Relaxed crystal structures

Y2GeS4 (Fd-3m), relaxed in r2SCAN+rVV10:
{"group": "Fd-3m", "origin": 2, "cell": {"a": 11.234}, "sites": [["Y", "16c", 0, 0, 0], ["Ge", "8b", 0.375, 0.375, 0.375], ["S", "32e", 0.2431, 0.2431, 0.2431]]}

PbLu2S4 (Fd-3m), relaxed in r2SCAN+rVV10:
{"group": "Fd-3m", "origin": 2, "cell": {"a": 11.42}, "sites": [["Lu", "16c", 0, 0, 0], ["Pb", "8b", 0.375, 0.375, 0.375], ["S", "32e", 0.2348, 0.2348, 0.2348]]}

PbLa2S4 (Fd-3m), relaxed in r2SCAN:
{"group": "Fd-3m", "origin": 2, "cell": {"a": 12.116}, "sites": [["La", "16c", 0, 0, 0], ["Pb", "8b", 0.375, 0.375, 0.375], ["S", "32e", 0.2387, 0.2387, 0.2387]]}

PbSc2S4 (Fd-3m), relaxed in r2SCAN+rVV10:
{"group": "Fd-3m", "origin": 2, "cell": {"a": 11.115}, "sites": [["Sc", "16c", 0, 0, 0], ["Pb", "8b", 0.375, 0.375, 0.375], ["S", "32e", 0.2328, 0.2328, 0.2328]]}

Lu2SnS4 (Fd-3m), relaxed in r2SCAN+rVV10:
{"group": "Fd-3m", "origin": 2, "cell": {"a": 11.327}, "sites": [["Lu", "16c", 0, 0, 0], ["Sn", "8b", 0.375, 0.375, 0.375], ["S", "32e", 0.2366, 0.2366, 0.2366]]}

Sc2GeS4 (Fd-3m), relaxed in r2SCAN:
{"group": "Fd-3m", "origin": 2, "cell": {"a": 10.796}, "sites": [["Sc", "16c", 0, 0, 0], ["Ge", "8b", 0.375, 0.375, 0.375], ["S", "32e", 0.2395, 0.2395, 0.2395]]}

Lu2SnS4 (Pnma), relaxed in r2SCAN+rVV10:
{"group": "Pnma", "cell": {"a": 7.388, "b": 7.918, "c": 11.601}, "sites": [["Lu", "4a", 0, 0, 0], ["Lu", "4c", 0.1531, 0.25, 0.2779], ["Sn", "4c", 0.4598, 0.25, 0.8499], ["S", "4c", 0.2265, 0.25, 0.0508], ["S", "4c", 0.2415, 0.25, 0.5101], ["S", "8d", 0.0898, 0.5113, 0.7773]]}

PbLu2S4 (Pnma), no spin, relaxed in r2SCAN+rVV10:
{"group": "Pnma", "cell": {"a": 6.864, "b": 8.08, "c": 11.87}, "sites": [["Lu", "4a", 0, 0, 0], ["Lu", "4c", 0.0826, 0.25, 0.3267], ["Pb", "4c", 0.4223, 0.25, 0.8204], ["S", "4c", 0.2559, 0.25, 0.0407], ["S", "4c", 0.2515, 0.25, 0.5372], ["S", "8d", 0.1308, 0.5279, 0.7901]]}

Lu2SnS4 (P41212), relaxed in r2SCAN:
{"group": "P4_12_12", "cell": {"a": 7.935, "c": 11.573}, "sites": [["Lu", "8b", 0.9717, 0.2499, 0.8823], ["Sn", "4a", 0.7578, 0.7578, 0], ["S", "8b", 0.2222, 0.0141, 0.8828], ["S", "8b", 0.4703, 0.2214, 0.0968]]}

PbLu2S4 (Pnma), relaxed in r2SCAN:
{"group": "Pnma", "cell": {"a": 6.879, "b": 8.113, "c": 11.965}, "sites": [["Lu", "4a", 0, 0, 0], ["Lu", "4c", 0.0818, 0.25, 0.3269], ["Pb", "4c", 0.4249, 0.25, 0.8216], ["S", "4c", 0.2563, 0.25, 0.0397], ["S", "4c", 0.2517, 0.25, 0.5362], ["S", "8d", 0.1308, 0.5287, 0.7908]]}

Tm2SnS4 (Fd-3m), relaxed in r2SCAN+rVV10:
{"group": "Fd-3m", "origin": 2, "cell": {"a": 11.361}, "sites": [["Tm", "16c", 0, 0, 0], ["Sn", "8b", 0.375, 0.375, 0.375], ["S", "32e", 0.2369, 0.2369, 0.2369]]}
